Relaxed surfaces of CaHfCdS4 (P4122)

Miller indices refer to the conventional cell with roughly a = 7.8 Å, c = 10.9 Å. A slab's termination, or an adsorbate's site, needn't be the most stable one. Unless it was free, the lattice is the bulk crystal's, which may come from another functional.

A (001) slab (8 Ca, 8 Cd, 8 Hf and 32 S atoms), relaxed in r2SCAN with the first 26 atoms held:
56
Lattice="7.8547 0 0 0 15.7094 0 0 0 25.9035" pbc="T T F"
S 5.719 4.029 11.414
S 5.719 11.883 11.414
S 2.115 7.637 11.506
S 2.115 15.492 11.506
Ca 0 5.837 11.591
Hf 3.927 5.922 11.591
Ca 0 13.692 11.591
Hf 3.927 13.776 11.591
S 5.739 7.637 11.676
S 5.739 15.492 11.676
S 2.135 4.029 11.769
S 2.135 11.883 11.769
Cd 5.876 1.979 12.952
Cd 5.876 9.833 12.952
S 3.826 5.719 14.135
S 3.826 13.574 14.135
S 0.218 2.115 14.227
S 0.218 9.97 14.227
Ca 2.018 0 14.312
Hf 1.933 3.927 14.312
Ca 2.018 7.855 14.312
Hf 1.933 11.782 14.312
S 0.218 5.739 14.397
S 0.218 13.594 14.397
S 3.826 2.135 14.489
S 3.826 9.99 14.489
S 4.134 2.328 8.248
S 4.079 10.043 8.479
S 7.352 13.607 8.565
S 7.531 5.744 8.716
S 7.601 2.208 8.796
Cd 1.835 13.43 8.774
Ca 5.768 0.292 8.945
Ca 5.815 7.821 8.905
S 7.704 9.979 8.921
S 4.184 13.617 8.939
Hf 5.871 4.034 9.012
S 3.982 5.754 9.112
Hf 5.898 11.519 9.057
Cd 2.061 2.627 9.561
Cd 2.141 9.757 10.136
Cd 5.986 5.744 15.709
Cd 5.868 13.67 15.903
S 2.079 11.573 16.827
Hf 3.924 1.944 16.877
S 2.094 3.931 16.868
Hf 3.958 9.937 16.862
S 5.731 0.308 16.997
Ca 7.745 2.16 17.016
Ca 7.763 9.781 16.985
S 5.597 7.958 17.07
S 2.072 0.496 17.198
S 2.172 8.128 17.287
Cd 3.526 6.01 17.39
S 5.702 11.568 17.386
S 5.454 3.972 17.523

A (100) slab (8 Ca, 8 Cd, 8 Hf and 32 S atoms), relaxed in r2SCAN with the first 24 atoms held:
56
Lattice="7.8547 0 0 0 10.8835 0 0 0 30.7294" pbc="T T F"
S 2.135 2.544 11.756
S 5.719 2.898 11.756
S 3.826 0.177 13.447
S 4.029 5.265 13.447
S 7.637 5.527 13.467
S 0.218 10.799 13.467
Ca 0 2.721 13.564
Hf 3.927 2.721 13.649
Cd 1.979 6.802 13.604
Cd 5.876 9.523 13.604
S 5.739 2.636 15.365
S 2.115 2.806 15.365
Ca 2.018 0 15.582
Ca 5.837 5.442 15.582
S 2.115 8.078 15.8
S 5.739 8.248 15.8
Hf 3.927 8.163 17.515
Cd 5.876 1.36 17.561
Cd 1.979 4.081 17.561
Ca 0 8.163 17.6
S 0.218 0.085 17.698
S 7.637 5.357 17.698
S 4.029 5.619 17.718
S 3.826 10.706 17.718
S 3.237 2.999 7.621
Ca 2.465 0.385 7.841
S 2.24 8.469 7.835
S 5.691 7.775 7.856
Ca 5.199 5.03 7.96
Cd 1.946 3.913 9.55
Ca 0.074 8.023 9.481
Hf 3.962 8.137 9.498
S 0.423 0.08 9.659
S 7.479 5.128 9.678
S 3.993 10.682 9.959
S 3.817 5.693 10.128
Cd 6.136 0.89 10.435
S 5.86 8.033 11.485
S 2.102 8.334 11.529
Hf 5.929 5.52 11.641
Hf 1.973 10.827 11.687
S 5.724 8.011 19.424
S 2.138 8.375 19.377
Hf 1.901 0.068 19.595
S 6.033 2.889 19.552
Hf 5.964 5.516 19.625
S 2.062 2.618 19.746
Cd 1.918 6.189 20.586
Cd 5.971 10.131 20.827
Hf 4.294 2.649 21.212
S 3.753 0.169 21.331
S 4.048 5.173 21.304
S 7.591 5.521 21.455
S 0.342 10.822 21.489
Ca 7.826 2.725 21.706
S 5.565 2.549 23.129

A (210) slab (12 Ca, 12 Cd, 12 Hf and 48 S atoms), relaxed in r2SCAN:
84
Lattice="10.8835 0 0 0 17.5636 0 0 0 26.7896" pbc="T T F"
S 7.843 15.91 7.471
S 5.383 1.403 7.987
Ca 8.108 0.948 8.117
S 10.845 1.185 8.398
S 7.86 3.939 8.763
S 8.038 12.58 9.027
S 2.923 3.745 9.076
Ca 5.456 12.518 9.078
Hf 5.399 3.474 9.335
Cd 10.459 3.542 9.435
S 0.259 6.03 9.486
Cd 4.574 17.262 9.536
Hf 8.149 14.991 9.573
S 5.24 5.995 9.744
S 10.696 15.184 9.748
Hf 2.683 6.031 10.109
Cd 7.998 6.115 10.095
S 5.494 14.981 10.097
S 2.756 8.517 10.354
Hf 10.815 0.091 10.556
S 8.269 17.402 10.681
Ca 0.048 8.571 10.756
S 8.154 8.609 10.859
S 2.496 17.432 10.961
Ca 8.133 11.424 11.512
Cd 0.625 13.719 11.546
S 5.427 2.71 11.598
S 5.265 11.677 11.623
S 10.728 2.342 11.695
Ca 2.601 2.578 11.65
S 0.055 11.273 11.805
S 2.631 5.288 12.377
Cd 3.826 9.564 12.385
S 7.957 14.144 12.362
Cd 6.805 0.742 12.49
Ca 5.405 5.436 12.529
S 8.184 5.544 12.613
Hf 5.463 14.022 12.568
S 2.846 14.213 12.674
S 0.113 16.561 13.171
Hf 8.065 7.924 13.304
S 5.225 16.489 13.309
S 10.667 8.1 13.481
Hf 2.623 16.665 13.485
S 5.554 8.028 13.619
S 8.288 10.376 14.116
S 2.743 1.482 14.176
Hf 0.021 10.567 14.222
Ca 10.847 1.59 14.261
Cd 1.363 6.283 14.3
S 8.072 1.737 14.413
S 2.516 10.445 14.428
Cd 9.268 15.026 14.405
S 5.497 13.316 14.985
Ca 8.042 4.447 15.139
S 5.286 4.684 15.095
S 10.868 4.315 15.191
Cd 6.066 10.871 15.244
S 10.707 12.912 15.166
Ca 2.691 13.165 15.278
S 7.938 7.157 15.829
S 2.712 15.98 15.931
Ca 5.49 16.018 16.034
S 2.828 7.187 16.109
Hf 5.373 6.935 16.233
S 8.197 16.072 16.436
Cd 2.556 0.91 16.694
Hf 8.124 0.995 16.68
S 0.052 9.608 16.692
S 10.682 1.031 17.045
S 5.254 9.405 17.041
Hf 2.707 9.598 17.217
S 5.701 0.995 17.303
Cd 10.015 7.327 17.253
Cd 5.018 3.483 17.354
Hf 10.841 3.551 17.454
S 8.365 3.28 17.714
Ca 0.015 12.071 17.712
S 2.596 12.01 17.763
S 2.418 3.087 18.027
S 5.403 5.841 18.392
Ca 2.667 6.077 18.673
S 10.825 5.623 18.803
S 2.401 8.679 19.319
